Relaxed structures from a DFT study of Mn on Ga's site at the threading screw (c-type) dislocation in GaN (P63mc)

They can include metastable forms and reference structures, such as a clean host or a free molecule. Learned potentials proposed many of the starting structures, and made any amorphous part.

The defect in the dipole's cell (Ga335MnN336, charge -2, net moment 4 μB), relaxed in r2SCAN:
672
Lattice="17.5781 -19.2567 2.5678 20.6375 19.2567 -2.5087 0 0 10.3674" pbc="T T T"
N 15.383 13.302 -1.399
N 16.968 10.536 -1.342
N 23.314 10.563 -1.302
N 24.898 13.329 -1.29
N 20.142 10.551 -1.244
N 18.552 13.31 -1.193
N 21.725 13.323 -1.161
N 20.121 16.083 -0.952
N 23.295 16.093 -0.991
Ga 13.751 8.704 -0.92
Ga 26.52 8.73 -0.883
Ga 15.347 11.459 -0.805
Ga 15.344 5.952 -0.659
Ga 24.92 5.987 -0.673
Ga 16.941 8.706 -0.685
Ga 23.329 8.728 -0.664
Ga 24.926 11.477 -0.729
Ga 20.136 8.718 -0.597
Ga 18.537 11.46 -0.621
Ga 21.732 11.47 -0.597
Ga 16.937 14.21 -0.581
Ga 18.54 5.965 -0.508
Ga 21.732 5.978 -0.51
Ga 20.128 14.214 -0.463
Ga 23.323 14.222 -0.509
N 4.248 3.242 -0.252
Ga 16.953 3.214 -0.325
Ga 20.143 3.226 -0.276
Ga 23.324 3.243 -0.342
Ga 18.517 16.958 -0.247
Ga 21.705 16.965 -0.227
Ga 12.198 0.463 0.025
Ga 15.384 0.468 -0.005
Ga 18.568 0.471 0.007
Ga 21.74 0.484 0.014
Ga 24.886 0.515 -0.013
N 32.825 3.226 0.037
N 7.492 3.233 0.053
N 9.263 0.385 0.234
Ga 2.632 2.289 0.231
Ga 23.387 -2.261 0.38
Ga 5.827 2.288 0.351
Ga 34.458 2.259 0.385
N 28.257 -3.165 0.47
Ga 13.827 -2.284 0.485
N 9.051 5.955 0.498
N 31.23 5.962 0.489
Ga 26.57 -2.234 0.603
Ga 31.248 2.223 0.624
N 29.568 3.212 0.665
N 10.62 8.707 0.691
N 29.657 8.729 0.743
Ga 24.984 -5.012 0.779
N 8.949 -3.148 0.779
N 10.736 3.219 0.801
N 7.431 -5.926 0.923
Ga 12.245 -5.024 0.912
Ga 10.635 -2.244 0.94
Ga 9.05 2.387 0.865
Ga 7.394 5.034 0.868
Ga 32.871 5.011 0.869
N 28.062 5.966 0.94
N 12.222 5.948 0.968
N 13.793 8.7 1.036
Ga 10.651 -7.773 1.147
Ga 26.571 -7.775 1.075
N 31.384 -3.164 1.131
Ga 8.986 7.783 1.146
N 26.485 8.732 1.073
N 15.393 11.44 1.148
Ga 28.157 -4.989 1.175
N 24.901 11.496 1.226
N 5.815 -3.165 1.317
N 26.488 3.175 1.34
Ga 29.71 5.01 1.328
N 15.372 5.923 1.298
N 24.901 5.957 1.281
N 16.965 8.688 1.269
N 23.314 8.721 1.29
N 18.557 11.46 1.332
Ga 29.742 -7.781 1.439
Ga 9.065 -4.986 1.366
N 13.803 3.138 1.439
Ga 10.582 5.027 1.386
N 18.552 5.934 1.447
N 21.729 5.948 1.445
N 20.14 8.705 1.356
N 21.728 11.479 1.357
N 16.985 14.215 1.372
N 23.312 14.252 1.446
Ga 7.479 -7.772 1.502
N 34.531 -3.177 1.505
Ga 29.739 -2.192 1.513
Ga 12.164 7.79 1.533
N 20.143 14.235 1.491
N 16.973 3.167 1.632
N 23.329 3.185 1.615
Ga 28.115 7.798 1.553
Ga 13.757 10.54 1.641
Ga 31.33 -5.024 1.672
N 7.164 -0.373 1.665
N 28.236 0.357 1.705
N 20.152 3.18 1.68
Ga 26.524 10.563 1.72
N 18.555 16.993 1.706
N 21.719 17.002 1.727
Ga 5.878 -5.032 1.787
N 4.167 -0.39 1.806
N 32.899 -0.383 1.844
Ga 28.134 2.298 1.836
Ga 26.53 5.052 1.818
Ga 15.346 7.785 1.837
Ga 15.37 13.26 1.832
Ga 7.398 -2.254 1.891
N 1.028 -0.409 1.852
N 36.077 -0.413 1.912
N 24.972 0.415 1.949
Ga 13.751 5.028 1.867
Ga 24.932 7.808 1.851
Ga 16.951 10.529 1.889
Ga 23.335 10.559 1.928
Ga 24.931 13.317 1.938
N 29.522 -0.291 2.045
N 12.251 0.286 1.982
N 15.414 0.394 1.952
N 18.588 0.419 1.963
N 21.772 0.426 1.971
Ga 18.544 7.792 1.997
Ga 21.739 7.804 2.002
Ga 20.142 10.545 1.987
Ga 18.546 13.284 2.036
Ga 32.911 -2.293 2.131
Ga 12.231 2.219 2.055
Ga 16.949 5.043 2.098
Ga 23.339 5.059 2.085
Ga 21.735 13.302 2.068
Ga 4.25 -2.279 2.188
N 2.619 2.353 2.188
Ga 20.145 5.052 2.164
Ga 23.324 16.057 2.236
N 15.402 -16.028 2.308
N 18.612 -16.022 2.251
N 17.017 -2.337 2.281
N 20.208 -2.326 2.262
N 23.412 -2.322 2.339
Ga 8.808 0.346 2.308
Ga 15.381 2.289 2.319
Ga 24.943 2.315 2.28
N 34.445 2.343 2.347
N 5.803 2.381 2.3
Ga 20.129 16.043 2.277
N 13.839 -2.364 2.437
Ga 18.564 2.301 2.398
Ga 21.753 2.31 2.396
N 17.002 -13.29 2.507
N 20.212 -13.283 2.511
N 18.614 -5.071 2.487
N 21.812 -5.062 2.533
N 18.609 -10.549 2.609
N 17.012 -7.814 2.634
N 20.213 -7.806 2.618
N 15.42 -5.082 2.588
N 26.646 -2.344 2.581
Ga 2.602 0.462 2.588
Ga 5.719 0.475 2.584
Ga 31.368 0.521 2.649
N 31.227 2.41 2.636
N 13.792 -13.289 2.666
N 23.424 -13.286 2.689
N 15.404 -10.553 2.691
N 21.815 -10.544 2.684
N 25.01 -5.049 2.735
Ga 17.005 -0.453 2.702
Ga 20.184 -0.444 2.703
Ga 23.374 -0.43 2.727
Ga 26.583 -0.427 2.737
Ga 34.484 0.44 2.677
Ga 37.656 0.452 2.663
Ga 17.014 -16.975 2.801
N 13.813 -7.818 2.801
N 23.414 -7.798 2.753
Ga 13.846 -0.461 2.757
N 8.96 2.271 2.819
N 7.422 5.063 2.822
N 32.847 5.07 2.825
N 12.2 -10.54 2.919
N 25.016 -10.547 2.913
N 12.234 -5.093 2.865
N 10.681 -2.423 2.9
N 26.602 -7.797 3.031
Ga 18.618 -3.201 2.98
Ga 21.806 -3.187 3.013
Ga 4.201 3.213 2.974
Ga 15.415 -14.232 3.131
Ga 18.606 -14.222 3.061
Ga 21.793 -14.219 3.146
N 10.611 -7.774 3.104
N 28.202 -5.066 3.133
Ga 15.445 -3.212 3.07
Ga 10.719 -0.535 3.11
N 9.032 7.772 3.104
Ga 17.015 -11.474 3.241
Ga 20.202 -11.466 3.241
Ga 17.029 -5.962 3.207
Ga 20.211 -5.95 3.183
Ga 25.007 -3.162 3.183
Ga 32.857 3.18 3.238
Ga 15.431 -8.723 3.347
Ga 18.615 -8.713 3.259
Ga 21.799 -8.705 3.323
Ga 23.394 -5.939 3.309
N 9.012 -4.994 3.327
Ga 7.377 3.181 3.267
N 10.628 4.978 3.348
N 29.635 5.022 3.29
Ga 13.828 -11.476 3.396
Ga 23.386 -11.465 3.4
N 29.787 -7.797 3.396
Ga 13.854 -5.977 3.388
Ga 12.303 -3.242 3.368
Ga 24.977 -8.707 3.535
N 7.435 -7.757 3.46
N 29.93 -2.494 3.457
N 12.205 7.757 3.491
N 28.069 7.791 3.51
Ga 12.239 -8.711 3.577
Ga 26.561 -5.947 3.6
N 31.419 -5.09 3.621
N 13.792 10.531 3.597
Ga 10.65 -11.477 3.69
Ga 10.656 -5.937 3.731
N 5.847 -4.982 3.745
Ga 28.197 -3.233 3.696
Ga 8.98 5.93 3.722
Ga 31.288 5.933 3.716
N 26.49 10.562 3.676
N 7.431 -2.173 3.85
N 27.959 2.255 3.792
N 13.797 4.988 3.825
N 26.461 5.042 3.773
N 15.378 7.766 3.793
N 24.896 7.802 3.805
N 16.968 10.535 3.843
N 15.381 13.3 3.785
Ga 9.065 -8.7 3.907
Ga 28.152 -8.709 3.864
Ga 29.657 3.182 3.889
N 18.554 7.78 3.95
Ga 10.574 8.705 3.919
N 20.143 10.549 3.94
N 23.316 10.561 3.882
N 24.899 13.326 3.894
Ga 29.751 -5.962 4.024
Ga 9.081 -3.167 3.983
N 12.245 2.177 4
Ga 10.568 3.142 3.996
N 23.305 5.04 4.038
N 21.727 7.794 3.955
Ga 29.704 8.712 3.971
N 18.555 13.304 3.99
N 21.726 13.322 4.022
Ga 7.48 -5.933 4.15
N 33.003 -2.29 4.073
N 4.258 -2.233 4.144
Ga 29.729 -0.71 4.113
N 16.967 5.014 4.052
N 20.139 5.029 4.117
N 24.871 2.283 4.231
Ga 12.155 5.936 4.196
Ga 28.114 5.959 4.166
N 20.125 16.081 4.232
N 23.297 16.092 4.193
N 15.385 2.247 4.273
N 21.725 2.277 4.349
Ga 13.75 8.704 4.264
Ga 26.525 8.722 4.301
Ga 31.394 -3.298 4.382
N 18.558 2.266 4.352
Ga 15.346 11.458 4.379
Ga 5.898 -3.177 4.542
N 2.649 0.503 4.541
N 5.851 0.536 4.516
Ga 15.344 5.952 4.525
Ga 24.925 5.984 4.51
Ga 16.941 8.705 4.499
Ga 23.332 8.726 4.519
Ga 24.928 11.474 4.454
N 31.32 0.339 4.577
N 34.51 0.488 4.621
N 37.681 0.493 4.616
Ga 26.511 3.25 4.568
Ga 20.137 8.716 4.587
Ga 18.539 11.456 4.563
Ga 21.733 11.469 4.587
Ga 16.941 14.201 4.605
Ga 34.53 -3.237 4.736
N 13.778 -0.511 4.713
N 16.977 -0.491 4.657
N 20.155 -0.482 4.657
N 23.307 -0.478 4.679
N 26.385 -0.487 4.691
Ga 13.744 3.201 4.662
Ga 18.541 5.965 4.676
Ga 21.734 5.977 4.674
Ga 20.129 14.212 4.72
Ga 23.324 14.221 4.675
N 17.006 -16.916 4.759
Ga 23.326 3.243 4.841
N 18.601 -3.227 4.935
Ga 7.507 -0.405 4.903
Ga 27.999 0.504 4.907
N 4.247 3.243 4.932
Ga 16.953 3.214 4.859
Ga 20.143 3.226 4.908
Ga 18.518 16.958 4.932
N 18.605 -14.174 5.016
N 15.395 -3.235 5.027
N 21.805 -3.222 4.97
Ga 4.26 -0.449 5.039
Ga 21.706 16.965 4.957
N 15.405 -14.183 5.087
N 21.802 -14.165 5.1
N 20.214 -5.963 5.137
N 25.015 -3.216 5.144
Ga 1.058 -0.46 5.08
Ga 32.913 -0.526 5.063
Ga 36.086 -0.471 5.142
N 10.465 -0.408 5.09
N 17.007 -11.444 5.195
N 20.21 -11.437 5.194
N 18.612 -8.704 5.212
N 17.008 -5.969 5.161
Ga 12.198 0.463 5.209
Ga 15.384 0.467 5.179
Ga 18.567 0.471 5.191
Ga 21.736 0.484 5.198
Ga 24.877 0.514 5.171
N 7.492 3.233 5.237
N 32.783 3.195 5.207
N 15.406 -8.708 5.301
N 21.817 -8.702 5.277
N 13.798 -5.966 5.345
N 23.421 -5.961 5.265
N 12.168 -3.208 5.331
N 13.804 -11.448 5.352
N 23.412 -11.446 5.355
N 9.263 0.386 5.417
Ga 2.63 2.289 5.415
Ga 15.409 -16.066 5.537
Ga 18.598 -16.052 5.48
N 12.2 -8.706 5.534
N 25.018 -8.713 5.492
Ga 17.008 -2.284 5.51
Ga 20.196 -2.278 5.49
Ga 5.827 2.288 5.535
N 10.608 -11.469 5.648
N 26.622 -5.954 5.56
Ga 23.385 -2.261 5.564
Ga 34.439 2.254 5.571
Ga 17.008 -13.307 5.736
Ga 20.193 -13.296 5.74
N 10.593 -5.938 5.691
Ga 18.612 -5.035 5.716
N 28.244 -3.171 5.651
Ga 13.826 -2.284 5.669
N 9.051 5.956 5.682
N 31.224 5.956 5.673
Ga 18.607 -10.546 5.839
N 28.2 -8.723 5.822
Ga 20.206 -7.787 5.848
Ga 15.427 -5.04 5.818
Ga 21.8 -5.026 5.762
Ga 26.567 -2.233 5.79
N 29.589 3.18 5.841
Ga 13.827 -13.311 5.892
Ga 23.378 -13.3 5.915
Ga 15.422 -10.552 5.92
Ga 21.794 -10.541 5.913
N 9.021 -8.703 5.864
Ga 17.019 -7.794 5.864
Ga 31.245 2.166 5.897
N 10.62 8.71 5.875
N 29.656 8.726 5.927
Ga 13.833 -7.795 6.031
Ga 23.393 -7.782 5.982
N 29.792 -5.951 5.981
Ga 24.984 -5.011 5.962
N 8.949 -3.149 5.962
Ga 9.05 2.387 6.048
N 10.736 3.22 5.984
Ga 32.86 4.995 6.049
Ga 12.237 -10.553 6.146
Ga 24.98 -10.548 6.141
N 7.432 -5.928 6.106
Ga 12.244 -5.025 6.096
Ga 10.635 -2.244 6.124
Ga 7.394 5.034 6.052
N 28.066 5.956 6.119
N 12.222 5.949 6.152
N 13.793 8.702 6.219
Ga 10.651 -7.775 6.331
Ga 26.571 -7.775 6.26
N 31.378 -3.163 6.314
Ga 8.987 7.784 6.33
N 26.487 8.728 6.256
N 15.392 11.446 6.332
Ga 28.155 -4.986 6.362
N 24.902 11.495 6.409
N 5.816 -3.166 6.501
N 26.488 3.178 6.523
Ga 29.713 4.992 6.516
N 15.372 5.923 6.482
N 24.901 5.957 6.465
N 16.965 8.69 6.453
N 20.139 8.707 6.54
N 23.314 8.721 6.473
N 18.556 11.463 6.517
N 21.728 11.479 6.54
Ga 29.741 -7.781 6.623
Ga 9.065 -4.987 6.55
N 13.803 3.139 6.623
Ga 10.582 5.028 6.57
N 18.551 5.935 6.631
N 21.729 5.949 6.628
N 16.981 14.223 6.559
N 23.312 14.251 6.629
Ga 7.48 -7.775 6.686
N 34.539 -3.196 6.691
Ga 29.742 -2.163 6.7
Ga 12.164 7.791 6.717
Ga 28.116 7.791 6.735
N 20.142 14.235 6.674
N 7.165 -0.373 6.848
N 16.973 3.167 6.816
N 23.328 3.186 6.798
Ga 13.756 10.543 6.825
Ga 31.327 -5.021 6.855
N 28.182 0.35 6.882
N 20.152 3.181 6.864
Ga 26.525 10.561 6.903
N 18.555 16.994 6.887
N 21.718 17.002 6.911
Ga 5.879 -5.033 6.97
N 1.034 -0.409 7.035
N 4.169 -0.391 6.989
N 32.97 -0.435 6.995
Ga 28.124 2.286 7.031
Ga 26.531 5.052 7.004
Ga 15.346 7.786 7.021
Ga 24.932 7.808 7.035
Ga 15.367 13.267 7.016
Ga 7.399 -2.255 7.074
N 36.094 -0.411 7.097
N 15.413 0.394 7.135
N 18.586 0.419 7.147
N 24.961 0.416 7.134
Ga 13.751 5.029 7.051
Ga 16.949 10.531 7.072
Ga 23.335 10.559 7.112
Ga 24.931 13.316 7.122
N 29.488 -0.252 7.183
N 12.251 0.286 7.165
N 21.768 0.427 7.155
Ga 12.231 2.219 7.239
Ga 18.544 7.793 7.18
Ga 21.739 7.805 7.186
Ga 20.141 10.547 7.171
Ga 18.543 13.289 7.22
Ga 32.921 -2.296 7.317
Ga 16.949 5.043 7.281
Ga 20.145 5.052 7.347
Ga 23.338 5.06 7.269
Ga 21.735 13.302 7.251
N 18.609 -16.023 7.435
Ga 4.251 -2.28 7.372
N 20.208 -2.326 7.446
N 2.619 2.353 7.371
Ga 23.324 16.057 7.42
N 15.391 -16.032 7.495
N 17.017 -2.338 7.465
N 23.411 -2.322 7.523
Ga 8.808 0.346 7.492
Ga 15.381 2.289 7.503
Ga 24.941 2.315 7.463
N 34.429 2.349 7.533
N 5.803 2.381 7.484
Ga 20.128 16.044 7.459
N 13.838 -2.364 7.621
Ga 18.564 2.301 7.582
Ga 21.752 2.31 7.58
N 16.999 -13.291 7.691
N 20.211 -13.284 7.695
N 18.614 -5.072 7.671
N 21.812 -5.062 7.717
N 13.784 -13.3 7.849
N 18.607 -10.55 7.793
N 17.011 -7.815 7.818
N 20.213 -7.807 7.802
N 15.42 -5.083 7.771
N 26.644 -2.339 7.769
Ga 2.605 0.463 7.772
Ga 5.721 0.475 7.767
Ga 37.662 0.453 7.848
Mn 31.459 0.65 7.814
N 23.424 -13.286 7.873
N 15.401 -10.557 7.874
N 21.815 -10.544 7.867
N 23.414 -7.798 7.937
N 25.011 -5.048 7.918
Ga 13.845 -0.461 7.941
Ga 17.005 -0.453 7.886
Ga 20.182 -0.444 7.887
Ga 23.369 -0.429 7.911
Ga 26.572 -0.424 7.925
Ga 34.48 0.43 7.85
Ga 17.008 -16.976 7.986
N 13.812 -7.819 7.984
N 12.233 -5.093 8.048
N 8.96 2.271 8.003
N 31.155 2.549 7.966
N 7.422 5.063 8.006
N 32.854 5.101 8.003
N 12.198 -10.544 8.102
N 25.016 -10.545 8.098
N 10.68 -2.423 8.084
Ga 18.605 -14.223 8.245
N 26.605 -7.79 8.216
Ga 18.617 -3.201 8.163
Ga 21.806 -3.187 8.197
Ga 4.201 3.214 8.158
Ga 15.411 -14.235 8.316
Ga 21.793 -14.219 8.329
N 10.61 -7.775 8.288
N 28.208 -5.046 8.322
Ga 15.445 -3.212 8.254
Ga 10.719 -0.536 8.293
N 9.032 7.772 8.288
Ga 17.014 -11.476 8.425
Ga 20.202 -11.466 8.424
Ga 18.614 -8.714 8.443
Ga 17.029 -5.963 8.39
Ga 20.211 -5.951 8.367
Ga 25.008 -3.162 8.366
Ga 32.853 3.219 8.446
Ga 15.43 -8.725 8.53
Ga 21.799 -8.705 8.506
Ga 23.395 -5.938 8.492
N 9.012 -4.995 8.511
Ga 7.377 3.181 8.45
N 10.628 4.978 8.531
N 29.61 5.068 8.474
Ga 13.824 -11.481 8.579
Ga 23.386 -11.464 8.584
N 7.435 -7.757 8.643
N 29.787 -7.792 8.58
Ga 13.854 -5.978 8.572
Ga 12.303 -3.242 8.552
N 29.941 -2.441 8.649
Ga 24.979 -8.704 8.718
N 12.206 7.757 8.675
N 28.062 7.807 8.692
Ga 12.238 -8.713 8.761
Ga 26.567 -5.938 8.783
N 31.418 -5.075 8.806
N 13.793 10.532 8.781
Ga 10.648 -11.481 8.876
Ga 10.656 -5.938 8.915
N 5.847 -4.982 8.929
Ga 28.214 -3.204 8.877
Ga 8.98 5.93 8.906
Ga 31.282 5.943 8.895
N 26.487 10.568 8.859
Ga 28.153 -8.706 9.048
N 7.431 -2.174 9.033
N 27.95 2.267 8.98
N 13.797 4.988 9.009
N 26.455 5.049 8.959
N 15.378 7.766 8.977
N 24.894 7.806 8.989
Ga 9.064 -8.702 9.091
Ga 29.629 3.23 9.081
N 18.553 7.781 9.133
N 21.725 7.796 9.139
Ga 10.574 8.705 9.102
Ga 29.753 -5.955 9.207
Ga 9.081 -3.168 9.167
Ga 29.781 -0.607 9.207
N 12.245 2.178 9.184
Ga 10.569 3.143 9.179
N 16.967 5.014 9.236
N 23.302 5.041 9.222
Ga 29.702 8.717 9.153
Ga 7.48 -5.934 9.333
N 32.995 -2.262 9.273
N 4.258 -2.233 9.328
N 20.138 5.029 9.3
N 24.867 2.283 9.415
Ga 12.155 5.936 9.379
Ga 28.101 5.98 9.351
N 15.385 2.247 9.456
N 18.558 2.266 9.536
N 21.725 2.276 9.533
Ga 31.39 -3.279 9.563
Ga 5.898 -3.177 9.726
N 2.649 0.502 9.725
N 5.851 0.535 9.7
N 16.978 -0.491 9.841
N 20.158 -0.482 9.841
N 34.51 0.487 9.812
N 37.682 0.493 9.802
Ga 13.744 3.201 9.845
Ga 26.505 3.253 9.75
N 17.005 -16.914 9.943
Ga 34.524 -3.223 9.917
N 13.778 -0.51 9.897
N 23.313 -0.478 9.864
N 26.403 -0.482 9.887
N 31.321 0.475 9.856
N 18.602 -3.227 10.119
Ga 7.507 -0.405 10.087
Ga 28.027 0.5 10.09
N 18.606 -14.173 10.2
N 15.396 -3.234 10.21
N 21.806 -3.221 10.154
Ga 32.888 -0.482 10.235
Ga 4.26 -0.449 10.223
N 15.406 -14.18 10.271
N 21.802 -14.164 10.283
N 17.008 -5.968 10.345
N 20.215 -5.963 10.321
N 25.018 -3.216 10.327
Ga 1.059 -0.461 10.264
Ga 36.086 -0.473 10.321
N 10.465 -0.408 10.274
N 17.008 -11.443 10.379
N 20.21 -11.437 10.378
N 18.612 -8.703 10.396
N 23.422 -5.96 10.449
N 13.808 -11.437 10.534
N 23.413 -11.445 10.539
N 15.408 -8.704 10.484
N 21.817 -8.702 10.461
N 13.798 -5.965 10.528
N 12.169 -3.208 10.515
Ga 15.403 -16.065 10.717
Ga 18.597 -16.051 10.663
N 12.201 -8.702 10.717
N 25.019 -8.712 10.675
N 26.624 -5.952 10.742
Ga 17.009 -2.284 10.693
Ga 20.197 -2.277 10.673
N 10.607 -11.458 10.833
Ga 17.01 -13.306 10.92
Ga 20.194 -13.296 10.924
N 10.593 -5.937 10.874
Ga 18.613 -5.034 10.9
Ga 21.801 -5.026 10.945
Ga 18.608 -10.545 11.023
N 9.021 -8.698 11.047
N 28.201 -8.723 11.005
Ga 17.02 -7.792 11.048
Ga 20.206 -7.786 11.031
Ga 15.428 -5.039 11.002
Ga 13.833 -13.298 11.075
Ga 23.378 -13.299 11.099
Ga 15.425 -10.547 11.104
Ga 21.794 -10.541 11.096
Ga 13.834 -7.793 11.214
Ga 23.393 -7.781 11.166
N 29.796 -5.95 11.164
Ga 12.238 -10.548 11.329
Ga 24.981 -10.548 11.325
